Relaxed point defects in HfBa2Sr2Sc2O8CdTe2 (I-4m2)

Each is one defect in a periodic cell, named by the atoms that it adds and removes. Nearby atoms may have rearranged, and its site needn't be the most stable one. Unless it was free, the lattice is the bulk crystal's, which may come from another functional.

N in place of one O atom (Ba10Cd5Hf5NO39Sc10Sr10Te10, charge +1), loosely relaxed in r2SCAN:
90
Lattice="8.374 -4.187 0 4.187 8.374 0 2.0935 -2.0935 18.8317" pbc="T T T"
Hf 8.367 -4.183 0.002
O 8.351 -2.092 0.021
O 2.084 0.003 0.021
Hf 4.179 -0.004 -0.001
O 6.272 0.003 0.022
Hf 8.367 0 0.001
O 10.459 0 0.023
O 8.378 2.094 0.015
Hf 4.179 4.193 -0.001
O 6.273 4.186 0.018
Hf 8.367 4.185 0.002
O 10.46 4.186 0.016
O 4.18 6.286 0.039
O 8.365 6.277 0.04
O 8.367 -4.178 2.079
Ba 6.272 -2.095 2.075
O 4.177 0.012 2.078
O 8.365 0.002 2.079
Ba 2.086 2.096 2.073
Ba 6.274 2.092 2.07
Ba 10.461 2.097 2.073
O 4.18 4.174 2.078
O 8.364 4.178 2.079
Ba 6.272 6.281 2.076
Sc 8.368 -4.186 4.065
Sc 4.178 0.001 4.064
Sc 8.366 0 4.065
Sc 4.18 4.186 4.064
Sc 8.366 4.186 4.065
O 4.179 -2.093 4.345
O 8.366 -2.092 4.349
O 4.179 6.281 4.344
O 2.087 0.001 4.387
O 6.272 0 4.385
O 10.46 0.002 4.385
O 4.181 2.093 4.353
O 8.365 2.093 4.351
O 6.273 4.185 4.386
O 10.46 4.186 4.386
Sr 6.273 -2.093 5.788
Sr 2.087 2.096 5.792
Sr 6.273 2.091 5.793
Sr 10.458 2.094 5.793
Sr 6.274 6.28 5.79
Te 8.359 -4.191 7.559
Te 4.193 -0.002 7.565
Te 8.349 0.002 7.562
Te 4.191 4.19 7.555
Te 8.368 4.187 7.55
Cd 2.084 0.013 9.408
Cd 6.275 -0.002 9.42
Cd 10.464 -0.007 9.41
Cd 6.275 4.201 9.406
Cd 10.46 4.175 9.406
Te 6.276 -2.109 11.257
Te 10.453 -2.091 11.295
Te 6.267 2.101 11.258
Te 10.456 2.086 11.278
Te 6.268 6.296 11.273
Sr 8.362 -4.191 13.048
Sr 4.193 -0.001 13.042
Sr 8.356 0 13.041
Sr 8.363 4.192 13.049
Sr 12.554 0.004 13.055
O 6.266 4.218 14.431
O 10.462 4.157 14.428
O 10.463 -4.188 14.474
O 4.164 -2.114 14.495
O 8.382 -2.125 14.489
N 6.273 0.001 14.48
O 10.451 0.002 14.476
O 4.157 2.122 14.491
O 8.376 2.118 14.493
O 12.551 2.096 14.494
Sc 6.274 -2.077 14.77
Sc 10.457 -2.093 14.775
Sc 6.268 2.078 14.771
Sc 10.457 2.098 14.773
Sc 6.272 6.278 14.773
Ba 8.36 -4.184 16.747
Ba 4.201 0.001 16.738
Ba 8.345 0 16.737
Ba 12.558 -0.002 16.743
Ba 8.366 4.189 16.74
O 6.274 -2.15 16.783
O 10.457 -2.094 16.774
O 10.459 2.11 16.773
O 6.265 2.151 16.783
O 6.269 6.269 16.774
O 6.274 0.001 18.821

N in place of one O atom (Ba10Cd5Hf5NO39Sc10Sr10Te10, atomic moments summing to 0.6 μB), loosely relaxed in r2SCAN:
90
Lattice="8.374 -4.187 0 4.187 8.374 0 2.0935 -2.0935 18.8317" pbc="T T T"
O 8.362 -2.095 0.016
Hf 0.001 0.001 -0.001
O 2.094 0.002 0.013
O 6.282 0 0.018
O 8.388 2.09 0.011
O 2.094 4.182 0.02
O 6.282 4.182 0.013
O 10.469 4.183 0.015
O 4.188 6.282 0.032
O 8.375 6.273 0.033
O 8.377 -4.183 2.074
Ba 6.28 -2.097 2.079
O 4.184 0.008 2.074
O 8.374 -0.001 2.073
Ba 2.093 2.092 2.081
Ba 6.281 2.089 2.079
Ba 10.47 2.092 2.081
O 4.191 4.174 2.074
O 8.373 4.175 2.072
Ba 6.282 6.277 2.081
Sc 8.376 -4.189 4.067
Sc 4.186 -0.002 4.067
Sc 8.374 -0.003 4.067
Sc 4.189 4.183 4.068
Sc 8.375 4.183 4.066
O 4.188 -2.097 4.319
O 8.375 -2.096 4.325
O 4.188 2.091 4.326
O 8.373 2.09 4.325
O 4.188 6.278 4.318
O 2.095 -0.003 4.372
O 6.28 -0.004 4.37
O 10.468 -0.002 4.368
O 6.282 4.183 4.371
O 10.469 4.184 4.368
Sr 6.282 -2.096 5.806
Sr 2.095 2.092 5.807
Sr 6.28 2.088 5.807
Sr 10.467 2.091 5.806
Sr 6.283 6.276 5.805
Te 8.386 -4.196 7.519
Te 4.187 -0.003 7.533
Te 8.37 -0.003 7.525
Te 4.193 4.186 7.518
Te 8.366 4.183 7.513
Cd 2.091 0.008 9.383
Cd 6.282 -0.004 9.393
Cd 10.47 -0.005 9.383
Cd 6.282 4.195 9.38
Cd 10.468 4.175 9.38
Te 6.285 -2.106 11.252
Te 10.471 -2.1 11.276
Te 6.274 2.103 11.254
Te 10.463 2.08 11.27
Te 6.284 6.298 11.262
Sr 8.375 -4.19 13.028
Sr 4.207 -0.004 13.025
Sr 8.355 0 13.027
Sr 12.562 -0.001 13.028
Sr 8.372 4.185 13.028
O 6.27 4.216 14.431
O 10.478 4.16 14.43
O 10.48 -4.192 14.472
O 4.171 -2.126 14.497
O 8.397 -2.129 14.491
N 6.281 -0.001 14.485
O 10.458 0.002 14.476
O 4.165 2.126 14.49
O 8.391 2.126 14.5
O 12.561 2.093 14.489
Sc 6.284 -2.069 14.76
Sc 10.468 -2.098 14.766
Sc 6.277 2.063 14.762
Sc 10.466 2.097 14.763
Sc 6.283 6.273 14.764
Ba 8.372 -4.187 16.732
Ba 4.209 -0.006 16.721
Ba 8.351 -0.002 16.723
Ba 12.566 -0.007 16.731
Ba 8.374 4.184 16.725
O 6.288 -2.149 16.78
O 10.469 -2.097 16.769
O 6.274 2.145 16.782
O 10.475 2.11 16.768
O 6.276 6.265 16.77
Hf 6.281 -2.103 18.829
Hf 10.468 -2.097 18.829
O 6.281 -0.003 18.821
Hf 6.282 2.095 18.829
Hf 10.468 2.087 18.829

N in place of one O atom (Ba10Cd5Hf5NO39Sc10Sr10Te10, charge -1), loosely relaxed in r2SCAN:
90
Lattice="8.374 -4.187 0 4.187 8.374 0 2.0935 -2.0935 18.8317" pbc="T T T"
Hf 8.368 -4.136 0
O 2.105 -0.054 0.008
Hf 8.369 -0.056 -0.001
Hf 4.186 -0.004 -0.002
O 10.471 0.049 0.002
O 6.264 0.065 0.003
O 8.349 2.13 0.002
O 10.453 4.122 0.002
Hf 4.18 4.194 -0.001
O 6.275 4.187 0.004
Hf 8.373 4.173 -0.001
O 4.203 6.243 -0.002
O 8.372 -4.257 2.084
Ba 6.305 -2.1 2.063
O 4.188 -0.003 2.074
O 8.373 0.063 2.082
Ba 2.073 2.087 2.064
Ba 6.293 2.085 2.076
Ba 10.467 2.084 2.066
O 4.185 4.17 2.074
O 8.371 4.203 2.074
Ba 6.272 6.277 2.069
Sc 8.372 -4.201 4.07
Sc 4.186 -0.004 4.068
Sc 8.375 0.009 4.067
Sc 4.185 4.177 4.069
Sc 8.372 4.191 4.069
O 4.181 -2.093 4.349
O 8.372 -2.095 4.304
O 4.19 2.088 4.349
O 8.371 2.1 4.345
O 4.187 6.269 4.345
O 2.092 -0.008 4.373
O 6.281 -0.001 4.378
O 10.466 -0.004 4.383
O 6.278 4.185 4.378
O 10.465 4.185 4.376
Sr 6.282 -2.097 5.81
Sr 2.091 2.085 5.808
Sr 6.28 2.094 5.82
Sr 10.466 2.09 5.816
Sr 6.281 6.274 5.822
Te 8.368 -4.191 7.538
Te 4.199 0 7.544
Te 8.381 0.001 7.542
Te 4.172 4.183 7.544
Te 8.38 4.183 7.541
Cd 2.089 -0.004 9.414
Cd 6.275 -0.006 9.426
Cd 10.465 -0.003 9.422
Cd 6.282 4.184 9.423
Cd 10.466 4.187 9.413
Te 6.276 -2.083 11.289
Te 10.463 -2.09 11.295
Te 6.281 2.076 11.288
Te 10.458 2.085 11.285
Te 6.278 6.278 11.295
Sr 8.374 -4.189 13.019
Sr 4.18 -0.008 13.02
Sr 8.376 -0.001 13.006
Sr 12.561 -0.002 13.009
Sr 8.373 4.182 13.001
O 6.285 -0.007 14.439
O 10.466 0.007 14.441
O 6.281 4.175 14.443
O 10.461 4.186 14.442
O 10.465 -4.189 14.492
O 4.185 -2.102 14.493
O 8.374 -2.093 14.496
O 4.186 2.09 14.489
O 8.373 2.092 14.49
O 12.56 2.092 14.497
Sc 6.279 -2.098 14.759
Sc 10.468 -2.083 14.764
Sc 6.279 2.083 14.759
Sc 10.467 2.096 14.761
Sc 6.279 6.265 14.763
O 10.467 -2.019 16.749
O 6.286 6.201 16.748
Ba 8.397 -4.192 16.77
O 6.275 -2.095 16.755
Ba 4.165 -0.006 16.764
Ba 8.387 -0.009 16.756
Ba 12.56 -0.01 16.767
O 6.279 2.077 16.755
O 10.464 2.106 16.756
Ba 8.364 4.182 16.762
O 6.313 -4.184 18.827
N 10.458 -4.187 18.823
O 6.249 -0.002 18.828
